Relaxed structures: P4/nmm LaOBr(001) on Fm-3m NaBr(100)

1 cell of LaOBr(001) on 1 of NaBr(100), with [010] along [011]; the film is strained by +0.5% and +0.5% in the plane and −0.5% along its normal. The learned potential PET-MAD placed the film on the substrate, for up to three pairs of terminations. DFT then relaxed up to 6 Å on each side of the interface, with the rest of the substrate held and the rest of the film rigid, and the same atoms of each slab alone.

The interface (13 Br, 6 La, 7 Na and 6 O atoms), relaxed in r2SCAN+rVV10:
32
Lattice="4.165 0 0 0 4.165 0 0 0 53.76" pbc="T T F"
Br 2.084 2.077 6.546
Na 0.003 4.162 6.676
Na 2.091 2.085 9.537
Br 0 4.162 9.574
Na 0 0 12.507
Br 2.083 2.083 12.507
Br 0 0 15.452
Na 2.083 2.083 15.452
Na 0 0 18.397
Br 2.083 2.083 18.397
Br 0.005 0.009 21.32
Na 2.088 2.092 21.384
Na 0.011 0.017 24.19
Br 2.093 2.1 24.379
Br 0.015 0.024 27.057
La 2.097 2.107 28.539
O 2.099 0.026 29.723
O 0.017 2.107 29.723
La 0.016 0.027 30.91
Br 2.1 2.108 32.393
Br 0.018 0.025 34.404
La 2.1 2.107 35.894
O 2.099 0.024 37.081
O 0.018 2.109 37.08
La 0.017 0.026 38.267
Br 2.1 2.108 39.757
Br 0.018 0.025 41.768
La 2.1 2.108 43.252
O 2.104 0.027 44.443
O 0.023 2.109 44.442
La 0.018 0.026 45.628
Br 2.098 2.11 47.211

The strained slab of P4/nmm LaOBr(001) alone (6 Br, 6 La and 6 O atoms), relaxed in r2SCAN+rVV10:
18
Lattice="4.165 0 0 0 4.165 0 0 0 33.6" pbc="T T F"
Br 0.018 0.027 6.679
La 2.101 2.108 8.258
O 2.102 0.027 9.44
O 0.019 2.109 9.44
La 0.018 0.027 10.623
Br 2.101 2.109 12.113
Br 0.019 0.026 14.124
La 2.101 2.108 15.614
O 2.101 0.025 16.801
O 0.019 2.11 16.8
La 0.018 0.027 17.987
Br 2.101 2.109 19.477
Br 0.019 0.026 21.488
La 2.101 2.109 22.972
O 2.105 0.027 24.163
O 0.024 2.11 24.163
La 0.019 0.027 25.348
Br 2.1 2.111 26.93
